Relaxed structures: Nb6IrSn

In Nb6IrSn, one Sn atom in 4 was replaced by Ga, As or Pb. All runs used one cell of 32 atoms, in which the atoms and the lattice relaxed.

Ga substituting for Sn in Nb6IrSn (Pm-3), 1 in 4, relaxed in r2SCAN (VASP):
{"group": "Im-3", "cell": {"a": 10.403}, "sites": [["Ga", "2a", 0, 0, 0], ["Ir", "8c", 0.25, 0.25, 0.25], ["Nb", "24g", 0, 0.2457, 0.1273], ["Nb", "24g", 0, 0.2505, 0.3704], ["Sn", "6b", 0, 0, 0.5]]}

Ga substituting for Sn in Nb6IrSn (Pm-3), 1 in 4, relaxed in PBEsol (VASP):
{"group": "Im-3", "cell": {"a": 10.32}, "sites": [["Ga", "2a", 0, 0, 0], ["Ir", "8c", 0.25, 0.25, 0.25], ["Nb", "24g", 0, 0.2456, 0.1273], ["Nb", "24g", 0, 0.2506, 0.3705], ["Sn", "6b", 0, 0, 0.5]]}

As substituting for Sn in Nb6IrSn (Pm-3), 1 in 4, relaxed in r2SCAN (VASP):
{"group": "Im-3", "cell": {"a": 10.398}, "sites": [["As", "2a", 0, 0, 0], ["Ir", "8c", 0.25, 0.25, 0.25], ["Nb", "24g", 0, 0.2432, 0.1273], ["Nb", "24g", 0, 0.2507, 0.3711], ["Sn", "6b", 0, 0, 0.5]]}

As substituting for Sn in Nb6IrSn (Pm-3), 1 in 4, relaxed in PBEsol (VASP):
{"group": "Im-3", "cell": {"a": 10.314}, "sites": [["As", "2a", 0, 0, 0], ["Ir", "8c", 0.25, 0.25, 0.25], ["Nb", "24g", 0, 0.2433, 0.1271], ["Nb", "24g", 0, 0.2508, 0.3712], ["Sn", "6b", 0, 0, 0.5]]}

Pb substituting for Sn in Nb6IrSn (Pm-3), 1 in 4, relaxed in r2SCAN (VASP):
{"group": "Im-3", "cell": {"a": 10.451}, "sites": [["Ir", "8c", 0.25, 0.25, 0.25], ["Nb", "24g", 0, 0.2498, 0.3711], ["Nb", "24g", 0, 0.2527, 0.1294], ["Pb", "2a", 0, 0, 0], ["Sn", "6b", 0, 0, 0.5]]}

Pb substituting for Sn in Nb6IrSn (Pm-3), 1 in 4, relaxed in PBEsol (VASP):
{"group": "Im-3", "cell": {"a": 10.366}, "sites": [["Ir", "8c", 0.25, 0.25, 0.25], ["Nb", "24g", 0, 0.2499, 0.3711], ["Nb", "24g", 0, 0.2526, 0.1294], ["Pb", "2a", 0, 0, 0], ["Sn", "6b", 0, 0, 0.5]]}
